Relaxed structures: P-3m1 Mg3Sb2(10-11) on Fm-3m LiI(100)

4 cells of Mg3Sb2(10-11) on 8 of LiI(100), with [11-2-3] along [011]; the film is strained by −0.1% and −4.7% in the plane and +3.7% along its normal. The learned potential PET-MAD placed the film on the substrate, for up to three pairs of terminations. DFT then relaxed up to 6 Å on each side of the interface, with the rest of the substrate held and the rest of the film rigid, and the same atoms of each slab alone.

The interface (56 I, 56 Li, 84 Mg and 56 Sb atoms), relaxed in r2SCAN+rVV10:
252
Lattice="-8.443 0 0 -4.2215 -16.8861 0 0 0 57.6" pbc="T T F"
I -10.549 -14.779 6.785
I -6.327 -14.779 6.785
I -10.549 -10.558 6.785
I -6.327 -10.558 6.785
I -6.327 -6.336 6.785
I -2.106 -6.336 6.785
I -6.327 -2.115 6.785
I -2.106 -2.115 6.785
Li -8.438 -12.663 7.05
Li -4.216 -12.663 7.05
Li -8.438 -8.442 7.05
Li -4.216 -8.442 7.05
Li -8.438 -4.22 7.05
Li -4.216 -4.22 7.05
Li -8.438 0.001 7.05
Li -4.216 0.001 7.05
Li -10.54 -14.768 9.713
Li -6.319 -14.768 9.713
Li -10.54 -10.547 9.713
Li -6.319 -10.547 9.713
Li -6.319 -6.325 9.713
Li -2.097 -6.325 9.713
Li -6.319 -2.104 9.713
Li -2.097 -2.104 9.713
I -8.44 -12.667 9.845
I -4.218 -12.667 9.845
I -8.44 -8.445 9.845
I -4.218 -8.445 9.845
I -8.44 -4.224 9.845
I -4.218 -4.224 9.845
I -8.44 -0.002 9.845
I -4.218 -0.002 9.845
I -10.554 -14.775 12.763
I -6.332 -14.775 12.763
Li -8.443 -12.665 12.763
Li -4.221 -12.665 12.763
I -10.554 -10.554 12.763
I -6.332 -10.554 12.763
Li -8.443 -8.443 12.763
Li -4.221 -8.443 12.763
I -6.332 -6.332 12.763
I -2.111 -6.332 12.763
Li -8.443 -4.221 12.763
Li -4.221 -4.221 12.763
I -6.332 -2.111 12.763
I -2.111 -2.111 12.763
Li -4.221 0 12.763
Li 0 0 12.763
Li -10.554 -14.775 15.748
Li -6.332 -14.775 15.748
I -8.443 -12.665 15.748
I -4.221 -12.665 15.748
Li -10.554 -10.554 15.748
Li -6.332 -10.554 15.748
I -8.443 -8.443 15.748
I -4.221 -8.443 15.748
Li -6.332 -6.332 15.748
Li -2.111 -6.332 15.748
I -8.443 -4.221 15.748
I -4.221 -4.221 15.748
Li -6.332 -2.111 15.748
Li -2.111 -2.111 15.748
I -4.221 0 15.748
I 0 0 15.748
I -10.554 -14.775 18.733
I -6.332 -14.775 18.733
Li -8.443 -12.665 18.733
Li -4.221 -12.665 18.733
I -10.554 -10.554 18.733
I -6.332 -10.554 18.733
Li -8.443 -8.443 18.733
Li -4.221 -8.443 18.733
I -6.332 -6.332 18.733
I -2.111 -6.332 18.733
Li -8.443 -4.221 18.733
Li -4.221 -4.221 18.733
I -6.332 -2.111 18.733
I -2.111 -2.111 18.733
Li -4.221 0 18.733
Li 0 0 18.733
Li -10.547 -14.872 21.579
Li -10.585 -10.599 21.584
Li -6.212 -6.197 21.59
Li -6.337 -2.053 21.611
I -4.228 -16.857 21.664
Li -6.423 -14.819 21.718
I -8.582 -12.663 21.705
I -4.356 -12.665 21.676
Li -6.504 -10.613 21.714
I -8.431 -8.4 21.747
I -4.184 -8.436 21.66
I -8.287 -4.18 21.67
Li -1.973 -2.071 21.73
Li -1.926 -6.178 21.815
I -4.059 -4.207 21.772
I -4.231 -0.018 21.766
Li -4.477 -8.804 24.324
Li -4.633 -12.655 24.437
I -10.844 -14.878 24.632
Li -8.099 -8.072 24.588
I -10.93 -10.711 24.713
I -6.147 -2.278 24.734
I -6.669 -14.584 24.785
I -6.666 -10.494 24.761
I -1.544 -6.081 24.831
Li -3.72 -4.17 24.797
I -1.923 -1.88 24.807
I -5.733 -6.398 24.865
Li -4.176 -0.063 25.055
Li -8.693 -12.616 25.35
Li -4.744 -16.416 25.59
Li -8.509 -3.773 25.764
Mg -10.602 -15.177 27.401
Mg -4.47 -6.793 27.433
Mg -5.498 -2.554 27.45
Mg -3.144 -10.97 27.519
Sb -3.45 -4.283 28.145
Sb -4.397 -0.072 28.121
Sb -9.524 -12.722 28.196
Sb -2.339 -8.43 28.214
Sb -4.699 -15.923 28.398
Sb -5.678 -11.68 28.617
Sb -7.988 -3.278 28.622
Sb -6.905 -7.493 28.733
Mg -7.079 -14.304 28.805
Mg -9.39 -5.911 28.841
Mg -1.957 -1.634 28.774
Mg -8.223 -10.081 28.856
Mg -3.756 -13.499 29.523
Mg -7.024 -0.73 29.517
Mg -4.827 -9.167 29.591
Mg -5.953 -4.979 29.569
Mg -8.417 -16.869 30.919
Mg -3.18 -4.213 30.948
Mg -9.412 -12.678 30.993
Mg -10.542 -8.447 31
Mg -5.859 -11.709 31.634
Mg -6.977 -7.506 31.726
Sb -7.352 -14.406 31.781
Sb -8.464 -10.167 31.796
Sb -9.556 -5.921 31.797
Mg -8.061 -3.307 31.811
Sb -2.138 -1.699 31.769
Mg -4.885 -15.969 32.29
Sb -3.451 -13.343 32.334
Sb -6.638 -0.676 32.32
Sb -4.547 -9.119 32.427
Sb -5.609 -4.884 32.384
Mg -9.89 -15.061 33.184
Mg -10.945 -10.84 33.184
Mg -3.558 -6.618 33.184
Mg -4.613 -2.397 33.184
Mg -7.107 -14.288 34.568
Mg -8.163 -10.066 34.568
Mg -9.218 -5.845 34.568
Mg -1.83 -1.623 34.568
Sb -5.056 -16.004 35.356
Sb -6.111 -11.782 35.356
Sb -7.167 -7.561 35.356
Sb -8.222 -3.339 35.356
Mg -3.624 -13.377 35.67
Mg -4.679 -9.156 35.67
Mg -5.735 -4.934 35.67
Mg -6.79 -0.713 35.67
Sb -9.582 -14.969 35.983
Sb -10.638 -10.748 35.983
Sb -3.25 -6.526 35.983
Sb -4.305 -2.305 35.983
Mg -7.534 -16.684 36.774
Mg -8.589 -12.463 36.774
Mg -9.645 -8.241 36.774
Mg -2.257 -4.02 36.774
Mg -4.751 -15.911 38.158
Mg -5.806 -11.69 38.158
Mg -6.862 -7.468 38.158
Mg -7.917 -3.247 38.158
Sb -3.755 -13.405 38.946
Sb -4.81 -9.184 38.946
Sb -5.866 -4.962 38.946
Sb -6.921 -0.741 38.946
Mg -9.711 -15.001 39.26
Mg -10.766 -10.779 39.26
Mg -3.378 -6.558 39.26
Mg -4.434 -2.336 39.26
Sb -7.226 -16.592 39.573
Sb -8.281 -12.371 39.573
Sb -9.337 -8.149 39.573
Sb -1.949 -3.928 39.573
Mg -6.233 -14.086 40.363
Mg -7.288 -9.864 40.363
Mg -8.344 -5.643 40.363
Mg -0.956 -1.421 40.363
Mg -3.45 -13.313 41.748
Mg -4.505 -9.091 41.748
Mg -5.56 -4.87 41.748
Mg -6.616 -0.648 41.748
Sb -9.842 -15.029 42.536
Sb -10.897 -10.807 42.536
Sb -3.509 -6.585 42.536
Sb -4.565 -2.364 42.536
Mg -7.354 -16.624 42.849
Mg -8.41 -12.402 42.849
Mg -9.465 -8.181 42.849
Mg -2.077 -3.959 42.849
Sb -5.925 -13.994 43.163
Sb -6.98 -9.772 43.163
Sb -8.036 -5.551 43.163
Sb -0.648 -1.329 43.163
Mg -12.319 -15.709 43.953
Mg -4.932 -11.488 43.953
Mg -5.987 -7.266 43.953
Mg -7.043 -3.045 43.953
Mg -9.536 -14.936 45.338
Mg -10.592 -10.714 45.338
Mg -3.204 -6.493 45.338
Mg -4.26 -2.271 45.338
Sb -7.485 -16.652 46.126
Sb -8.541 -12.43 46.126
Sb -9.596 -8.209 46.126
Sb -2.208 -3.987 46.126
Sb -12.014 -15.589 46.749
Sb -4.627 -11.368 46.749
Sb -5.682 -7.146 46.749
Sb -6.738 -2.925 46.749
Mg -6.119 -14.036 46.782
Mg -7.175 -9.814 46.782
Mg -8.23 -5.593 46.782
Mg -0.843 -1.371 46.782
Mg -10.981 -13.083 47.558
Mg -3.593 -8.862 47.558
Mg -4.649 -4.64 47.558
Mg -5.704 -0.419 47.558
Mg -7.15 -16.538 48.913
Mg -8.205 -12.317 48.913
Mg -9.26 -8.095 48.913
Mg -1.873 -3.874 48.913
Mg -12.192 -15.663 49.702
Mg -4.804 -11.441 49.702
Mg -5.859 -7.22 49.702
Mg -6.915 -2.998 49.702
Sb -6.205 -14.058 49.864
Sb -7.26 -9.836 49.864
Sb -8.315 -5.615 49.864
Sb -0.928 -1.393 49.864
Sb -10.795 -12.993 50.4
Sb -3.407 -8.772 50.4
Sb -4.463 -4.55 50.4
Sb -5.518 -0.329 50.4
Mg -8.727 -14.713 50.89
Mg -9.783 -10.492 50.89
Mg -2.395 -6.27 50.89
Mg -3.451 -2.048 50.89

The strained slab of P-3m1 Mg3Sb2(10-11) alone (84 Mg and 56 Sb atoms), relaxed in r2SCAN+rVV10:
140
Lattice="-8.443 0 0 -4.2215 -16.8861 0 0 0 38.4" pbc="T T F"
Mg -10.654 -15.208 7.564
Mg -3.267 -10.987 7.563
Mg -4.32 -6.765 7.564
Mg -5.378 -2.544 7.561
Sb -9.645 -12.704 8.057
Sb -2.256 -8.484 8.057
Sb -3.313 -4.261 8.056
Sb -4.368 -0.041 8.056
Sb -4.721 -15.87 8.577
Sb -5.777 -11.649 8.576
Sb -6.831 -7.427 8.575
Sb -7.888 -3.206 8.573
Mg -7.168 -14.269 8.773
Mg -8.223 -10.048 8.773
Mg -9.279 -5.826 8.772
Mg -1.892 -1.604 8.773
Mg -3.798 -13.389 9.548
Mg -4.854 -9.169 9.547
Mg -5.909 -4.946 9.546
Mg -6.964 -0.726 9.547
Mg -8.405 -16.842 10.889
Mg -9.461 -12.62 10.89
Mg -10.516 -8.399 10.89
Mg -3.128 -4.177 10.889
Mg -4.824 -15.893 11.723
Sb -7.384 -14.334 11.704
Mg -5.88 -11.671 11.728
Sb -8.439 -10.113 11.704
Mg -6.935 -7.449 11.718
Sb -9.495 -5.891 11.704
Mg -7.991 -3.228 11.721
Sb -2.107 -1.67 11.704
Sb -3.45 -13.272 12.336
Sb -4.506 -9.051 12.335
Sb -5.561 -4.829 12.334
Sb -6.616 -0.608 12.334
Mg -9.847 -14.993 13.113
Mg -10.903 -10.772 13.113
Mg -3.515 -6.55 13.113
Mg -4.57 -2.329 13.113
Mg -7.064 -14.22 14.497
Mg -8.12 -9.999 14.497
Mg -9.175 -5.777 14.497
Mg -1.787 -1.556 14.497
Sb -5.013 -15.936 15.285
Sb -6.069 -11.714 15.285
Sb -7.124 -7.493 15.285
Sb -8.179 -3.271 15.285
Mg -3.581 -13.309 15.599
Mg -4.636 -9.088 15.599
Mg -5.692 -4.866 15.599
Mg -6.747 -0.645 15.599
Sb -9.539 -14.901 15.912
Sb -10.595 -10.68 15.912
Sb -3.207 -6.458 15.912
Sb -4.262 -2.237 15.912
Mg -7.491 -16.616 16.703
Mg -8.546 -12.395 16.703
Mg -9.602 -8.174 16.703
Mg -2.214 -3.952 16.703
Mg -4.708 -15.843 18.087
Mg -5.763 -11.622 18.087
Mg -6.819 -7.4 18.087
Mg -7.874 -3.179 18.087
Sb -3.712 -13.338 18.875
Sb -4.768 -9.116 18.875
Sb -5.823 -4.894 18.875
Sb -6.878 -0.673 18.875
Mg -9.668 -14.933 19.189
Mg -10.723 -10.711 19.189
Mg -3.336 -6.49 19.189
Mg -4.391 -2.268 19.189
Sb -7.183 -16.524 19.502
Sb -8.238 -12.303 19.502
Sb -9.294 -8.081 19.502
Sb -1.906 -3.86 19.502
Mg -6.19 -14.018 20.292
Mg -7.245 -9.797 20.292
Mg -8.301 -5.575 20.292
Mg -0.913 -1.354 20.292
Mg -3.407 -13.245 21.677
Mg -4.462 -9.023 21.677
Mg -5.518 -4.802 21.677
Mg -6.573 -0.58 21.677
Sb -9.799 -14.961 22.465
Sb -10.854 -10.739 22.465
Sb -3.466 -6.518 22.465
Sb -4.522 -2.296 22.465
Mg -7.311 -16.556 22.778
Mg -8.367 -12.334 22.778
Mg -9.422 -8.113 22.778
Mg -2.034 -3.891 22.778
Sb -5.882 -13.926 23.092
Sb -6.937 -9.704 23.092
Sb -7.993 -5.483 23.092
Sb -0.605 -1.261 23.092
Mg -12.277 -15.641 23.882
Mg -4.889 -11.42 23.882
Mg -5.944 -7.198 23.882
Mg -7 -2.977 23.882
Mg -9.493 -14.868 25.267
Mg -10.549 -10.646 25.267
Mg -3.161 -6.425 25.267
Mg -4.217 -2.203 25.267
Sb -7.442 -16.584 26.055
Sb -8.498 -12.362 26.055
Sb -9.553 -8.141 26.055
Sb -2.166 -3.919 26.055
Sb -11.972 -15.521 26.678
Mg -6.077 -13.968 26.711
Sb -4.584 -11.3 26.678
Mg -7.132 -9.746 26.711
Sb -5.639 -7.078 26.678
Mg -8.187 -5.525 26.711
Sb -6.695 -2.857 26.678
Mg -0.8 -1.303 26.711
Mg -10.938 -13.015 27.487
Mg -3.55 -8.794 27.487
Mg -4.606 -4.572 27.487
Mg -5.661 -0.351 27.487
Mg -7.107 -16.471 28.842
Mg -8.162 -12.249 28.842
Mg -9.217 -8.028 28.842
Mg -1.83 -3.806 28.842
Mg -12.149 -15.595 29.631
Mg -4.761 -11.373 29.631
Mg -5.816 -7.152 29.631
Mg -6.872 -2.93 29.631
Sb -6.162 -13.99 29.793
Sb -7.217 -9.769 29.793
Sb -8.272 -5.547 29.793
Sb -0.885 -1.326 29.793
Sb -10.752 -12.925 30.329
Sb -3.364 -8.704 30.329
Sb -4.42 -4.482 30.329
Sb -5.475 -0.261 30.329
Mg -8.684 -14.645 30.819
Mg -9.74 -10.424 30.819
Mg -2.352 -6.202 30.819
Mg -3.408 -1.98 30.819
